Relaxed structures: Im-3m Nb(110) on P-4m2 CdZnTe2(100) [zincblende (110)]

4 cells of Nb(110) on 1 of CdZnTe2(100), with [1-10] along [010]; the film is strained by −3.1% and −4.9% in the plane and +6.4% along its normal. The learned potential PET-MAD placed the film on the substrate, for up to three pairs of terminations. DFT then relaxed up to 6 Å on each side of the interface, with the rest of the substrate held and the rest of the film rigid, and the same atoms of each slab alone.

The interface (Cd5Nb20Te10Zn5), relaxed in r2SCAN+rVV10:
40
Lattice="4.4305 0 0 0 6.3806 0 0 0 46.08" pbc="T T F"
Te 2.211 4.465 6.94
Cd 4.427 5.92 7.659
Zn 2.213 3.23 9.245
Te 4.428 1.747 9.305
Cd 0 0 11.509
Te 2.215 4.653 11.509
Te 0 1.727 13.724
Zn 2.215 3.19 13.724
Cd 0 0 15.939
Te 2.215 4.653 15.939
Te 0 1.727 18.154
Zn 2.215 3.19 18.154
Cd 0 0 20.37
Te 2.215 4.653 20.37
Te 0 1.713 22.595
Zn 2.215 3.164 22.56
Te 2.216 4.615 24.775
Cd 0.001 6.306 24.755
Te 4.427 1.602 27.082
Zn 2.209 3.676 27.234
Nb 2.213 1.697 29.257
Nb 4.429 0.054 29.441
Nb 4.429 3.39 29.369
Nb 2.214 4.919 29.599
Nb 4.428 1.735 31.8
Nb 2.213 3.302 31.833
Nb 2.213 0.168 31.868
Nb 4.428 4.917 31.915
Nb 4.428 0.142 34.317
Nb 2.213 1.737 34.317
Nb 4.428 3.332 34.317
Nb 2.213 4.927 34.317
Nb 2.212 0.142 36.789
Nb 4.427 1.738 36.789
Nb 2.212 3.333 36.789
Nb 4.427 4.928 36.789
Nb 4.424 0.141 39.143
Nb 2.209 1.736 39.143
Nb 4.424 3.331 39.143
Nb 2.209 4.926 39.143

The strained slab of Im-3m Nb(110) alone (Nb20), relaxed in r2SCAN+rVV10:
20
Lattice="4.4305 0 0 0 6.3806 0 0 0 23.04" pbc="T T F"
Nb 4.428 0.105 6.689
Nb 2.213 1.7 6.689
Nb 4.428 3.295 6.689
Nb 2.213 4.891 6.689
Nb 2.213 0.105 9.069
Nb 4.428 1.7 9.069
Nb 2.213 3.296 9.069
Nb 4.428 4.891 9.069
Nb 4.429 0.105 11.518
Nb 2.214 1.701 11.518
Nb 4.429 3.296 11.518
Nb 2.214 4.891 11.518
Nb 2.212 0.106 13.991
Nb 4.428 1.701 13.991
Nb 2.212 3.297 13.991
Nb 4.428 4.892 13.991
Nb 4.425 0.104 16.344
Nb 2.209 1.699 16.344
Nb 4.425 3.295 16.344
Nb 2.209 4.89 16.344

The interface (Cd5Nb20Te10Zn5), relaxed in r2SCAN+rVV10:
40
Lattice="4.4305 0 0 0 6.3806 0 0 0 46.08" pbc="T T F"
Te 4.429 1.645 6.823
Zn 2.212 2.778 7.612
Cd 0.002 0.088 9.167
Te 2.215 4.718 9.337
Te 0 1.727 11.492
Zn 2.215 3.19 11.492
Cd 0 0 13.707
Te 2.215 4.653 13.707
Te 0 1.727 15.923
Zn 2.215 3.19 15.923
Cd 0 0 18.138
Te 2.215 4.653 18.138
Te 0 1.727 20.353
Zn 2.215 3.19 20.353
Cd 4.43 6.362 22.546
Te 2.214 4.657 22.569
Te 4.426 1.715 24.746
Zn 2.211 3.157 24.752
Cd 4.425 0.423 27.198
Te 2.205 4.431 27.153
Nb 4.418 4.563 29.324
Nb 2.202 2.913 29.546
Nb 2.202 6.244 29.494
Nb 4.417 1.407 29.791
Nb 2.201 4.599 31.912
Nb 2.201 1.402 32.049
Nb 4.417 3.039 31.999
Nb 4.417 6.16 31.965
Nb 4.417 1.412 34.447
Nb 2.201 3.007 34.447
Nb 4.417 4.602 34.447
Nb 2.201 6.197 34.447
Nb 2.2 1.413 36.919
Nb 4.415 3.008 36.919
Nb 2.2 4.603 36.919
Nb 4.415 6.198 36.919
Nb 4.412 1.411 39.273
Nb 2.197 3.006 39.273
Nb 4.412 4.601 39.273
Nb 2.197 6.196 39.273
